Relaxed structures: P63/mmc Lu(0001) on P63/mmc MoS2(0001)

7 cells of Lu(0001) on 9 of MoS2(0001), with [41-50] along [11-20]; the film is strained by +2.9% and +2.9% in the plane and −1.5% along its normal. The learned potential PET-MAD placed the film on the substrate, for up to three pairs of terminations. DFT then relaxed up to 6 Å on each side of the interface, with the rest of the substrate held and the rest of the film rigid, and the same atoms of each slab alone.

The interface (Lu35Mo36S72), relaxed in r2SCAN+rVV10:
143
Lattice="9.5243 0 0 -4.7622 8.2483 0 0 0 48" pbc="T T F"
S 1.586 0.918 6.853
S 4.761 0.918 6.853
S 7.936 0.918 6.853
S -0.001 3.667 6.853
S 3.174 3.667 6.853
S 6.348 3.667 6.853
S -1.589 6.417 6.853
S 1.586 6.417 6.853
S 4.761 6.417 6.853
Mo -0.002 1.833 8.409
Mo 3.173 1.833 8.409
Mo 6.347 1.833 8.409
Mo -1.59 4.583 8.409
Mo 1.585 4.583 8.409
Mo 4.76 4.583 8.409
Mo -3.177 7.332 8.409
Mo -0.002 7.332 8.409
Mo 3.173 7.332 8.409
S 1.585 0.918 9.964
S 4.76 0.918 9.964
S 7.935 0.918 9.964
S -0.002 3.668 9.964
S 3.173 3.668 9.964
S 6.348 3.668 9.964
S -1.589 6.417 9.964
S 1.585 6.417 9.964
S 4.76 6.417 9.964
S 0 1.833 13.014
S 3.175 1.833 13.014
S 6.349 1.833 13.014
S -1.587 4.582 13.014
S 1.587 4.582 13.014
S 4.762 4.582 13.014
S -3.175 7.332 13.014
S 0 7.332 13.014
S 3.175 7.332 13.014
Mo 1.587 0.916 14.57
Mo 4.762 0.916 14.57
Mo 7.937 0.916 14.57
Mo 0 3.666 14.57
Mo 3.175 3.666 14.57
Mo 6.349 3.666 14.57
Mo -1.587 6.415 14.57
Mo 1.587 6.415 14.57
Mo 4.762 6.415 14.57
S 0 1.833 16.125
S 3.175 1.833 16.125
S 6.349 1.833 16.125
S -1.587 4.582 16.125
S 1.587 4.582 16.125
S 4.762 4.582 16.125
S -3.175 7.332 16.125
S 0 7.332 16.125
S 3.175 7.332 16.125
S 1.587 0.916 19.215
S 4.762 0.916 19.215
S 7.937 0.916 19.215
S 0 3.666 19.215
S 3.175 3.666 19.215
S 6.349 3.666 19.215
S -1.587 6.415 19.215
S 1.587 6.415 19.215
S 4.762 6.415 19.215
Mo 0 1.833 20.771
Mo 3.175 1.833 20.771
Mo 6.349 1.833 20.771
Mo -1.587 4.582 20.771
Mo 1.587 4.582 20.771
Mo 4.762 4.582 20.771
Mo -3.175 7.332 20.771
Mo 0 7.332 20.771
Mo 3.175 7.332 20.771
S 1.587 0.916 22.327
S 4.762 0.916 22.327
S 7.937 0.916 22.327
S 0 3.666 22.327
S 3.175 3.666 22.327
S 6.349 3.666 22.327
S -1.587 6.415 22.327
S 1.587 6.415 22.327
S 4.762 6.415 22.327
S -0.004 1.832 25.275
S 3.2 1.812 25.338
S -1.594 4.612 25.335
S 3.142 7.312 25.336
S 6.322 1.908 25.365
S 1.669 4.56 25.364
S 4.758 4.577 25.45
S -3.236 7.267 25.359
S -0.003 7.329 25.379
Mo 1.568 0.893 26.836
Mo 7.924 0.933 26.838
Mo 0.02 3.666 26.836
Mo 4.766 0.931 26.895
Mo -1.612 6.411 26.885
Mo 1.596 6.394 26.89
Mo 3.21 3.576 26.956
Mo 6.401 3.739 26.957
Mo 4.667 6.422 26.956
S -0.004 1.834 28.357
S 3.151 1.672 28.54
S 6.404 1.893 28.535
S 1.617 4.497 28.543
S -1.447 4.638 28.532
S -3.261 7.344 28.534
S 3.044 7.422 28.532
S -0.001 7.331 28.669
S 4.761 4.584 28.795
Lu 3.176 3.281 30.532
Lu 6.679 3.867 30.542
Lu 4.419 6.605 30.536
Lu 6.277 0.397 30.714
Lu 0.359 5.369 30.698
Lu -1.894 8.003 30.699
Lu 0.002 1.838 30.997
Lu 5.4 2.576 33.3
Lu 2.698 5.062 33.286
Lu -3.323 6.163 33.286
Lu 8.197 0.236 33.442
Lu 2.071 1.509 33.434
Lu -0.726 3.807 33.436
Lu 0.004 7.345 33.442
Lu 6.13 0.664 36.067
Lu 0.007 1.842 36.067
Lu 3.409 3.02 36.067
Lu 6.811 4.199 36.067
Lu 0.688 5.377 36.067
Lu 4.089 6.555 36.067
Lu -2.033 7.734 36.067
Lu 8.173 0.269 38.73
Lu 2.05 1.447 38.73
Lu 5.452 2.626 38.73
Lu -0.671 3.804 38.73
Lu 2.73 4.982 38.73
Lu -3.392 6.161 38.73
Lu 0.009 7.339 38.73
Lu 6.141 0.657 41.315
Lu 0.018 1.836 41.315
Lu 3.419 3.014 41.315
Lu 6.821 4.192 41.315
Lu 0.698 5.371 41.315
Lu 4.1 6.549 41.315
Lu -2.023 7.727 41.315

The strained slab of P63/mmc Lu(0001) alone (Lu35), relaxed in r2SCAN+rVV10:
35
Lattice="9.5243 0 0 -4.7622 8.2483 0 0 0 24" pbc="T T F"
Lu 6.115 0.664 6.681
Lu -0.008 1.842 6.681
Lu 3.394 3.021 6.681
Lu 6.795 4.199 6.681
Lu 0.673 5.377 6.681
Lu 4.074 6.556 6.681
Lu -2.049 7.734 6.681
Lu 8.173 0.281 9.306
Lu 2.05 1.46 9.306
Lu 5.451 2.638 9.306
Lu -0.671 3.816 9.306
Lu 2.73 4.994 9.306
Lu -3.393 6.173 9.306
Lu 0.009 7.351 9.306
Lu 6.121 0.665 11.998
Lu -0.002 1.844 11.998
Lu 3.4 3.022 11.998
Lu 6.801 4.2 11.998
Lu 0.679 5.379 11.998
Lu 4.08 6.557 11.998
Lu -2.043 7.735 11.998
Lu 8.164 0.271 14.662
Lu 2.041 1.449 14.662
Lu 5.443 2.627 14.662
Lu -0.68 3.806 14.662
Lu 2.721 4.984 14.662
Lu -3.401 6.162 14.662
Lu 0 7.341 14.662
Lu 6.131 0.659 17.247
Lu 0.009 1.837 17.247
Lu 3.41 3.016 17.247
Lu 6.812 4.194 17.247
Lu 0.689 5.372 17.247
Lu 4.091 6.551 17.247
Lu -2.032 7.729 17.247
